Relaxed point defects in SnSrCa2Te4 (I4/mmm)

Each is one defect in a periodic cell, named by the atoms that it adds and removes. Nearby atoms may have rearranged, and its site needn't be the most stable one. Unless it was free, the lattice is the bulk crystal's, which may come from another functional.

Ca in place of one Te atom (Ca13Sn6Sr6Te23, charge -2, atomic moments summing to 0.9 μB), loosely relaxed in r2SCAN+rVV10:
48
Lattice="3.2166 -9.6497 -6.4536 3.2166 9.6497 -6.4536 9.6497 -3.2166 6.4536" pbc="T T T"
Te 6.557 -0.076 -9.859
Ca 6.388 -3.212 -9.652
Ca 9.635 -0.149 -9.715
Ca 6.406 2.958 -9.547
Sn 4.096 -2.274 -7.389
Sr 6.407 -0.126 -6.558
Sr 6.341 -6.588 -6.474
Sn 9.539 3.061 -6.464
Te 6.692 -3.423 -6.353
Sn 9.854 -3.393 -6.429
Te 12.958 -3.386 -6.438
Sr 12.741 -0.255 -6.441
Te 9.602 -0.174 -6.438
Te 3.175 0.343 -6.372
Te 6.421 3.098 -6.386
Sr 6.386 6.318 -6.382
Te 12.694 -6.79 -3.368
Te 9.628 -9.821 -3.272
Te 9.743 -3.377 -3.266
Te 9.624 3.061 -3.322
Te 3.228 3.174 -3.276
Te 6.406 -6.568 -3.163
Ca 9.588 -6.609 -3.23
Te 3.225 -3.375 -3.165
Ca 6.461 -3.361 -3.207
Ca 13.038 -3.33 -3.231
Te 6.395 -0.156 -3.196
Ca 9.637 -0.164 -3.198
Ca 3.157 -0.104 -3.217
Te 12.832 -0.072 -3.151
Ca 6.398 3.074 -3.207
Ca 9.698 6.282 -3.195
Ca 12.83 3.135 -3.14
Te 6.434 6.285 -3.129
Sr 9.632 3.079 -0.091
Te 9.525 -6.641 0.005
Te 6.425 -3.383 0.002
Sr 9.685 -3.388 0.016
Sn 6.331 -0.16 0.001
Te 3.329 -0.134 -0.015
Te 9.686 -0.124 -0.01
Sn 12.771 0.233 0.026
Te 6.392 3.044 0
Te 12.824 3.299 0.038
Sn 12.803 -10.551 0.067
Ca 12.355 -7.595 0.506
Te 9.641 -3.424 3.246
Ca 9.653 -0.306 3.25

Ca in place of one Te atom (Ca13Sn6Sr6Te23, charge -4, atomic moments summing to 0.9 μB), loosely relaxed in r2SCAN+rVV10:
48
Lattice="3.2166 -9.6497 -6.4536 3.2166 9.6497 -6.4536 9.6497 -3.2166 6.4536" pbc="T T T"
Te 6.675 -0.107 -9.73
Ca 6.496 3.03 -9.672
Ca 6.337 -3.252 -9.637
Ca 9.71 -0.184 -9.614
Te 12.627 -3.461 -6.691
Sn 9.602 -3.464 -6.463
Sr 6.232 -0.193 -6.502
Sr 12.808 -0.248 -6.462
Sr 6.357 -6.617 -6.367
Te 6.294 -3.418 -6.402
Te 9.539 -0.222 -6.399
Sn 9.649 2.961 -6.439
Te 6.461 3.071 -6.423
Sr 6.401 6.27 -6.447
Sn 3.22 3.424 -6.321
Te 3.217 0.501 -5.745
Ca 13.334 -3.005 -3.796
Te 9.649 -9.852 -3.282
Te 12.873 -7.046 -3.346
Te 3.22 -3.368 -3.265
Ca 6.457 -3.386 -3.253
Te 9.698 -3.39 -3.345
Te 9.632 3.002 -3.296
Ca 9.651 6.237 -3.314
Ca 9.769 -6.602 -3.166
Ca 9.636 -0.223 -3.169
Ca 6.42 3.025 -3.212
Ca 12.861 3.081 -3.158
Te 6.387 6.235 -3.19
Te 6.543 -6.591 -3.092
Te 6.419 -0.188 -3.132
Te 12.817 -0.059 -3.076
Te 3.295 3.198 -3.144
Ca 3.097 -0.146 -2.877
Sn 12.797 -4.659 -1.365
Te 9.555 -6.715 0.044
Sr 9.84 -3.49 -0.013
Te 6.487 -3.426 -0.044
Sn 6.412 -0.222 0.037
Te 9.707 -0.223 -0.007
Te 6.418 2.993 0.027
Sr 9.667 2.993 -0.045
Te 12.84 3.394 0.029
Sn 12.79 -10.29 0.113
Ca 12.756 -7.281 0.078
Te 3.378 -0.184 0.164
Te 9.567 -3.507 3.27
Ca 9.671 -0.438 3.357

Ca in place of one Te atom (Ca13Sn6Sr6Te23, charge +3, atomic moments summing to 0.3 μB), loosely relaxed in r2SCAN+rVV10:
48
Lattice="3.2166 -9.6497 -6.4536 3.2166 9.6497 -6.4536 9.6497 -3.2166 6.4536" pbc="T T T"
Ca 6.474 -3.199 -9.657
Te 6.452 -0.007 -9.731
Ca 9.667 -0.013 -9.674
Ca 6.455 3.145 -9.513
Sn 3.272 -9.474 -6.453
Te 9.509 -0.02 -6.492
Sr 6.404 -6.414 -6.422
Te 12.847 -3.423 -6.421
Sn 9.745 -3.311 -6.445
Te 6.405 -3.166 -6.389
Sr 6.372 0.055 -6.421
Te 3.184 0.162 -6.356
Sn 9.642 3.181 -6.437
Te 6.417 3.281 -6.386
Sn 3.344 3.475 -6.433
Te 3.228 6.537 -6.445
Sr 12.537 -0.318 -6.272
Sn 3.543 -2.626 -6.09
Te 12.905 -6.576 -3.251
Ca 9.603 -6.46 -3.286
Te 9.713 -3.29 -3.291
Te 3.269 -3.241 -3.255
Ca 9.622 -0.065 -3.327
Te 9.683 3.151 -3.329
Te 6.399 -6.458 -3.181
Ca 12.894 -3.323 -3.212
Ca 6.502 -3.24 -3.156
Ca 12.868 3.132 -3.215
Te 3.227 3.243 -3.234
Ca 6.466 3.226 -3.182
Ca 9.691 6.362 -3.19
Te 12.94 -0.072 -3.109
Ca 3.225 0.023 -3.107
Te 6.41 -0.02 -3.106
Te 6.466 6.442 -3.132
Te 9.96 -9.687 -3.022
Ca 12.029 -8.286 -0.965
Te 9.648 -0.179 -0.259
Sn 6.531 -0.049 -0.068
Sr 9.635 3.037 -0.071
Te 9.623 -6.679 0.026
Sr 9.618 -3.441 -0.033
Te 6.444 -3.243 0.042
Te 6.404 3.173 0.006
Sr 3.247 -3.148 0.069
Te 3.159 0.056 0.052
Ca 9.838 -0.295 2.687
Te 9.687 -3.337 3.278

Ca in place of one Te atom (Ca13Sn6Sr6Te23, charge -1, atomic moments summing to 1.3 μB), relaxed in r2SCAN+rVV10:
48
Lattice="3.2166 -9.6497 -6.4536 3.2166 9.6497 -6.4536 9.6497 -3.2166 6.4536" pbc="T T T"
Te 6.522 -0.009 -9.876
Ca 6.366 -3.192 -9.662
Ca 9.635 -0.138 -9.725
Ca 6.447 3.025 -9.416
Sn 4.038 -2.217 -7.381
Sr 6.411 -6.598 -6.456
Te 9.565 -0.159 -6.452
Sr 12.689 -0.247 -6.48
Sr 6.379 -0.104 -6.537
Te 6.614 -3.421 -6.362
Sn 9.809 -3.383 -6.43
Te 12.916 -3.384 -6.426
Sn 9.59 3.078 -6.432
Sr 6.395 6.334 -6.412
Te 6.453 3.122 -6.33
Te 9.623 -9.825 -3.281
Te 12.701 -6.845 -3.332
Te 9.741 -3.378 -3.259
Te 9.642 3.061 -3.312
Te 3.177 3.182 -3.258
Te 6.408 -6.556 -3.163
Ca 9.593 -6.607 -3.215
Te 3.233 -3.401 -3.243
Ca 6.47 -3.347 -3.198
Ca 13.007 -3.283 -3.212
Ca 9.646 -0.163 -3.223
Ca 3.171 -0.104 -3.22
Te 6.399 -0.145 -3.19
Te 12.896 -0.06 -3.191
Ca 6.395 3.085 -3.179
Ca 12.857 3.139 -3.157
Ca 9.667 6.28 -3.197
Te 6.406 6.296 -3.136
Te 9.68 -0.133 -0.055
Sr 9.644 3.074 -0.073
Te 9.62 -6.664 0.016
Te 6.433 -3.37 0.009
Sr 9.679 -3.408 0.03
Te 3.307 -0.128 -0.025
Sn 6.333 -0.148 -0.018
Sn 12.786 0.266 0.041
Te 6.413 3.052 0.014
Te 12.831 3.332 0.034
Sn 12.791 -10.912 0.113
Te 12.805 -2.832 0.115
Ca 12.475 -7.737 0.388
Ca 9.623 -0.301 3.119
Te 9.636 -3.385 3.304

Ca in place of one Te atom (Ca13Sn6Sr6Te23, charge -3, atomic moments summing to 0.4 μB), relaxed in r2SCAN+rVV10:
48
Lattice="3.2166 -9.6497 -6.4536 3.2166 9.6497 -6.4536 9.6497 -3.2166 6.4536" pbc="T T T"
Te 6.581 -0.076 -9.873
Ca 9.643 -0.132 -9.719
Ca 6.439 2.969 -9.667
Ca 6.392 -3.198 -9.645
Sn 4.141 -2.352 -7.409
Sr 6.413 -0.128 -6.596
Sr 6.318 -6.57 -6.453
Sr 12.803 -0.29 -6.469
Sn 9.528 3.058 -6.478
Sn 9.889 -3.404 -6.41
Te 12.956 -3.441 -6.441
Te 9.615 -0.146 -6.44
Te 3.177 0.271 -6.368
Te 6.397 3.107 -6.424
Sr 6.38 6.327 -6.358
Te 6.753 -3.4 -6.339
Te 12.682 -6.774 -3.401
Te 9.6 -9.828 -3.315
Te 9.753 -3.386 -3.25
Te 9.621 3.057 -3.325
Te 3.239 3.18 -3.282
Ca 9.593 -6.619 -3.224
Ca 6.46 -3.357 -3.206
Ca 13.067 -3.364 -3.224
Te 6.4 -0.154 -3.223
Ca 9.642 -0.175 -3.201
Ca 3.157 -0.082 -3.194
Ca 6.392 3.067 -3.226
Ca 9.708 6.283 -3.185
Te 6.445 -6.556 -3.137
Te 3.224 -3.335 -3.116
Te 12.822 -0.086 -3.149
Ca 12.817 3.128 -3.122
Te 6.444 6.284 -3.115
Sr 9.623 3.04 -0.104
Sn 12.825 -10.31 0.02
Te 9.451 -6.637 0.009
Te 6.418 -3.375 0.007
Sr 9.674 -3.405 0.031
Sn 6.297 -0.168 -0.007
Te 9.668 -0.158 0.002
Te 3.317 -0.132 -0.01
Sn 12.769 0.168 0.023
Te 6.395 3.04 -0.009
Te 12.814 3.247 0.041
Ca 12.256 -7.53 0.582
Te 9.642 -3.423 3.264
Ca 9.626 -0.276 3.347

Te in place of one Sr atom (Ca32Sn16Sr15Te65, charge +2), relaxed in r2SCAN+rVV10:
128
Lattice="12.8663 12.8663 0 -12.8663 12.8663 0 0 12.8663 12.9071" pbc="T T T"
Sr -3.223 9.641 0
Te -0.003 9.658 -0.001
Te -3.214 12.862 0.002
Te 9.661 12.862 0.004
Te -0.001 12.867 3.064
Ca -0.01 3.237 3.184
Te -0.001 6.421 3.167
Ca 3.22 6.433 3.218
Ca -6.439 9.644 3.208
Ca -0.005 9.633 3.208
Ca 6.427 9.644 3.209
Ca -9.64 12.867 3.195
Te -6.455 12.866 3.168
Ca -3.238 12.864 3.226
Ca 3.232 12.867 3.216
Te 6.445 12.866 3.171
Ca 9.627 12.864 3.198
Ca -6.441 16.088 3.206
Ca -0.006 16.1 3.206
Ca 6.425 16.088 3.205
Te -6.433 19.299 3.162
Ca -3.223 19.298 3.22
Te 0.001 19.31 3.168
Ca 3.22 19.301 3.214
Te 6.432 19.3 3.163
Ca 9.642 19.296 3.218
Ca -0.007 22.493 3.188
Te -3.22 9.652 3.292
Te 3.204 9.655 3.289
Te -9.666 16.077 3.282
Te -3.221 16.076 3.291
Te 3.202 16.08 3.287
Te 9.643 16.076 3.288
Te -3.22 22.519 3.291
Te 3.204 22.521 3.286
Te -0.017 25.73 3.314
Sn 3.218 9.658 6.449
Sr -0.002 12.864 6.449
Te 3.23 12.873 6.444
Sn -9.625 16.127 6.444
Te -6.457 16.074 6.446
Sn -3.224 16.071 6.45
Te -0.005 16.089 6.448
Sn 3.212 16.07 6.446
Te 6.449 16.076 6.446
Sn 9.612 16.132 6.449
Te -9.663 19.29 6.446
Sr -6.437 19.298 6.449
Te -3.21 19.308 6.449
Sr -0.005 19.319 6.448
Te 3.203 19.324 6.446
Sr 6.43 19.297 6.449
Te 9.657 19.272 6.449
Te -6.411 22.519 6.45
Sn 3.25 22.464 6.448
Te 6.411 22.517 6.45
Te 0.002 22.681 6.449
Sr -6.4 25.731 6.447
Te -0.004 25.728 6.449
Te 3.008 25.739 6.441
Sr 6.397 25.729 6.449
Te -0.006 28.782 6.444
Sr -0.002 32.142 6.448
Te 0 9.639 6.451
Sn -3.218 9.659 6.452
Te -3.233 12.857 6.454
Sn -3.249 22.466 6.452
Te -3.012 25.724 6.456
Te -3.207 16.075 9.608
Te 3.214 16.077 9.605
Te -9.651 22.52 9.608
Te -3.207 22.517 9.615
Te 3.219 22.519 9.608
Te 9.661 22.517 9.611
Te 0.012 25.729 9.589
Te -3.209 28.941 9.61
Te 3.216 28.944 9.604
Ca -6.431 16.087 9.689
Ca 0.001 16.1 9.69
Ca -9.647 19.299 9.677
Te -6.438 19.298 9.736
Ca -3.225 19.296 9.681
Te -0.005 19.311 9.731
Ca 3.219 19.3 9.68
Te 6.428 19.297 9.736
Ca 9.641 19.295 9.682
Ca -6.43 22.507 9.692
Ca 0.004 22.493 9.711
Ca 6.438 22.508 9.692
Ca -9.629 25.732 9.674
Te -6.412 25.73 9.73
Ca -3.229 25.729 9.704
Ca 3.234 25.731 9.699
Te 6.415 25.73 9.73
Ca 9.629 25.73 9.683
Ca -6.432 28.953 9.69
Ca 0.002 28.966 9.706
Te -0.006 32.149 9.732
Ca 0.003 35.361 9.693
Te -0.003 12.864 9.835
Te -0.004 16.063 12.896
Sr 3.217 16.087 12.896
Sn -6.437 19.298 12.902
Te -3.218 19.294 12.904
Sn -0.003 19.297 12.903
Te 3.21 19.299 12.902
Sn 6.43 19.298 12.903
Sr -9.649 22.51 12.9
Te -6.437 22.517 12.904
Sr 3.217 22.512 12.903
Te 6.43 22.519 12.905
Sr 9.644 22.509 12.904
Sn -12.851 25.729 12.906
Te -9.659 25.732 12.898
Sn -6.435 25.732 12.904
Sn -0.02 25.73 12.9
Te 3.199 25.733 12.894
Sn 6.431 25.732 12.903
Te -6.438 28.944 12.902
Sr -3.226 28.949 12.904
Te -0.005 28.929 12.903
Te 6.429 28.943 12.901
Sr 9.641 28.947 12.901
Sr 3.217 28.952 12.899
Te -3.218 32.161 12.904
Sn -0.003 32.162 12.903
Te 3.21 32.164 12.9
Te -0.002 35.392 12.901

Te in place of one Sn atom (Ca32Sn15Sr16Te65, charge +2), relaxed in r2SCAN+rVV10:
128
Lattice="12.8663 12.8663 0 -12.8663 12.8663 0 0 12.8663 12.9071" pbc="T T T"
Te 0.001 0.001 0.001
Te 0 3.036 0
Sr -3.229 3.236 0.001
Sr 3.231 3.235 -0.001
Sn -6.433 6.434 0
Te -3.21 6.432 0.001
Te 3.208 6.436 -0.001
Sn 6.433 6.433 0
Sn -0.001 6.602 0.001
Sr -3.23 9.638 0.001
Te 0.002 9.634 0.001
Sr 3.232 9.639 0
Te -6.433 9.66 0.001
Te 6.431 9.658 0
Sn -6.428 12.866 0.005
Te -3.244 12.866 -0.001
Sn -0.001 12.866 -0.001
Te 3.243 12.867 0.002
Te 9.593 12.869 0.005
Te -6.431 16.072 0.001
Sr -3.232 16.093 0.002
Te -0.001 16.098 0.002
Sr 3.231 16.094 0
Te 6.433 16.073 0.001
Sn 0.001 19.132 0.001
Te -3.208 19.296 0
Te 3.21 19.299 0
Sr -3.231 22.497 0.001
Te -0.001 22.697 0
Te 0.009 25.732 3.026
Ca -0.004 3.245 3.232
Te 0.007 6.44 3.156
Ca 6.425 9.645 3.228
Ca -9.6 12.866 3.242
Te -6.405 12.865 3.152
Te 0.008 12.866 3.156
Te 6.42 12.865 3.151
Ca 9.608 12.866 3.245
Ca -6.432 16.088 3.227
Ca 6.424 16.087 3.228
Ca -9.641 19.296 3.234
Te -6.426 19.299 3.16
Ca -3.217 19.302 3.235
Te 0.006 19.291 3.156
Ca 3.225 19.302 3.235
Te 6.44 19.298 3.159
Ca 9.65 19.296 3.236
Ca -0.004 22.486 3.232
Ca 6.435 22.509 3.228
Ca -0.003 9.642 3.257
Te -3.214 9.653 3.29
Te 3.203 9.651 3.289
Ca -3.209 12.866 3.261
Ca 3.219 12.866 3.261
Te -9.657 16.076 3.285
Te -3.214 16.08 3.291
Ca -0.003 16.089 3.258
Te 3.203 16.08 3.289
Te 9.645 16.074 3.286
Te -3.22 22.523 3.287
Te 3.21 22.523 3.283
Te 0.002 22.523 6.431
Te -3.207 25.729 6.431
Te 3.209 25.73 6.429
Te 0.001 28.941 6.43
Sr 0 6.432 6.454
Te 0.003 9.656 6.477
Sr -6.433 12.867 6.454
Te -3.21 12.862 6.479
Sr 0 12.865 6.455
Te 3.208 12.864 6.477
Sr 6.434 12.865 6.454
Sn -9.643 16.091 6.452
Te -6.43 16.083 6.453
Sn -3.222 16.091 6.456
Te 0.003 16.074 6.478
Sn 3.226 16.092 6.454
Te 6.437 16.079 6.455
Sn 9.644 16.094 6.454
Te -9.651 19.295 6.453
Sr -6.433 19.301 6.454
Te -3.215 19.294 6.454
Sr 0.001 19.299 6.454
Te 3.216 19.296 6.454
Sr 6.433 19.298 6.454
Te 9.651 19.296 6.454
Sn -9.641 22.504 6.454
Te -6.429 22.518 6.453
Sn -3.223 22.505 6.455
Sn 3.223 22.505 6.451
Te 6.437 22.518 6.454
Sn 9.645 22.506 6.456
Sr 0.001 25.732 6.453
Te -3.21 16.076 9.624
Te 3.221 16.075 9.621
Te -9.645 22.524 9.622
Te -3.203 22.518 9.619
Te 3.215 22.519 9.618
Te 9.658 22.522 9.623
Ca -3.218 25.731 9.648
Ca 3.208 25.732 9.648
Te -3.203 28.945 9.62
Te 3.214 28.946 9.618
Ca -6.435 16.089 9.68
Ca 0.004 16.112 9.676
Ca -9.65 19.302 9.672
Te -6.441 19.3 9.748
Ca -3.225 19.296 9.673
Ca 3.217 19.296 9.672
Te 6.426 19.3 9.748
Ca 9.641 19.302 9.673
Ca -6.423 22.512 9.68
Ca 0.004 22.51 9.651
Ca 6.433 22.511 9.68
Ca -9.609 25.732 9.663
Te -0.007 25.733 9.75
Ca 9.598 25.732 9.667
Ca -6.424 28.954 9.68
Ca 0.003 28.956 9.651
Ca 0.005 35.353 9.675
Te -0.006 19.308 9.752
Te -6.419 25.733 9.757
Te 6.403 25.732 9.756
Te -0.007 32.158 9.752
Te -0.01 12.866 9.883
Te -9.592 25.729 12.903
Sn 6.429 25.732 12.903
Sr 3.23 35.362 12.906

One Sr vacancy (Ca32Sn16Sr15Te64, charge -2), relaxed in r2SCAN+rVV10:
127
Lattice="12.8663 12.8663 0 -12.8663 12.8663 0 0 12.8663 12.9071" pbc="T T T"
Sr -3.213 3.214 0.002
Te -0.001 3.223 0.01
Sr 3.211 3.215 0
Sn -6.433 6.433 -0.001
Te -3.22 6.436 0
Sn 0 6.434 0
Te 3.22 6.436 -0.001
Sn 6.433 6.433 0
Te -6.431 9.649 0
Te 6.435 9.648 0
Sr -9.653 9.657 0
Sr -3.211 9.657 -0.001
Te -9.644 12.869 0.007
Sn -6.433 12.867 0
Sn 6.433 12.866 0
Te 9.646 12.868 0.011
Te -6.434 16.088 -0.001
Te 6.432 16.088 0
Te -3.22 19.302 0
Sn 0 19.3 -0.001
Te 3.22 19.303 0
Sr -3.21 22.523 0.003
Te 0.002 22.511 0.01
Sn 0.003 25.734 0.163
Te 0.006 6.431 3.161
Ca -0.003 9.665 3.23
Ca 6.431 9.656 3.233
Te -6.432 12.867 3.161
Ca -3.198 12.867 3.242
Te 0.008 12.867 3.182
Ca 3.207 12.868 3.24
Te 6.446 12.867 3.161
Ca -6.437 16.078 3.232
Ca -0.003 16.069 3.229
Ca 6.431 16.078 3.233
Ca -9.652 19.301 3.244
Te -6.427 19.3 3.162
Ca -3.207 19.3 3.245
Te 0.006 19.304 3.16
Ca 3.214 19.301 3.244
Te 6.439 19.3 3.161
Ca 9.66 19.3 3.245
Ca 6.429 22.523 3.233
Te 0.006 25.734 3.168
Te -3.226 9.648 3.285
Te 3.215 9.648 3.284
Te -9.654 16.085 3.287
Te -3.226 16.087 3.285
Te 3.216 16.088 3.283
Te 9.643 16.085 3.288
Te -3.223 22.516 3.29
Te 3.213 22.517 3.287
Ca -0.003 22.556 3.269
Ca -3.171 25.734 3.277
Ca 3.18 25.734 3.275
Ca -0.003 28.911 3.269
Te 0.002 9.619 6.453
Te -3.249 12.865 6.455
Sr 0 12.868 6.453
Te 3.249 12.867 6.451
Te -6.433 16.082 6.453
Sn -3.225 16.102 6.454
Te -0.001 16.115 6.452
Sn 3.227 16.102 6.452
Te 6.431 16.083 6.454
Te -9.649 19.305 6.452
Sr -6.433 19.3 6.453
Te -3.218 19.294 6.454
Te 3.217 19.295 6.453
Sr 6.433 19.3 6.453
Te 9.649 19.304 6.453
Sr -0.001 19.377 6.453
Sn -9.642 22.5 6.452
Te -6.434 22.517 6.454
Te 6.435 22.517 6.453
Sn 9.639 22.501 6.455
Sn -3.123 22.642 6.455
Te 0 22.635 6.454
Sn 3.116 22.642 6.452
Sr -6.361 25.733 6.453
Te -3.095 25.733 6.454
Te 3.095 25.734 6.452
Sr 6.36 25.733 6.453
Sn -3.117 28.83 6.454
Te 0 28.829 6.453
Sn 3.122 28.829 6.452
Sr 0 32.09 6.453
Te -3.216 16.087 9.623
Te 3.226 16.086 9.621
Te -9.641 22.514 9.621
Te -3.212 22.516 9.62
Te 3.223 22.516 9.618
Te 9.651 22.513 9.623
Ca 0.004 22.555 9.638
Ca -3.18 25.733 9.631
Ca 3.171 25.733 9.63
Ca 0.003 28.911 9.637
Te -3.213 28.951 9.619
Te 3.223 28.951 9.617
Ca 0.003 9.665 9.677
Ca -3.207 12.867 9.667
Te -0.007 12.867 9.726
Ca 3.198 12.866 9.664
Ca -6.431 16.078 9.674
Ca 0.003 16.069 9.676
Ca 6.437 16.078 9.674
Ca -9.66 19.3 9.662
Te -6.44 19.3 9.745
Ca -3.215 19.3 9.663
Te -0.007 19.303 9.745
Ca 3.206 19.3 9.662
Te 6.427 19.3 9.746
Ca 9.652 19.299 9.662
Ca -6.429 22.523 9.675
Ca 6.435 22.523 9.674
Te -6.435 25.734 9.746
Te -0.007 25.733 9.738
Te 6.421 25.734 9.746
Te -0.007 32.163 9.745
Sn -0.004 25.733 12.744
Te 0.001 22.51 12.897
Sr 3.213 22.523 12.905
Te -3.222 25.735 12.899
Te 3.22 25.735 12.896
Sr -3.213 28.947 12.906
Sr 3.211 28.947 12.903
Te -0.001 28.956 12.896
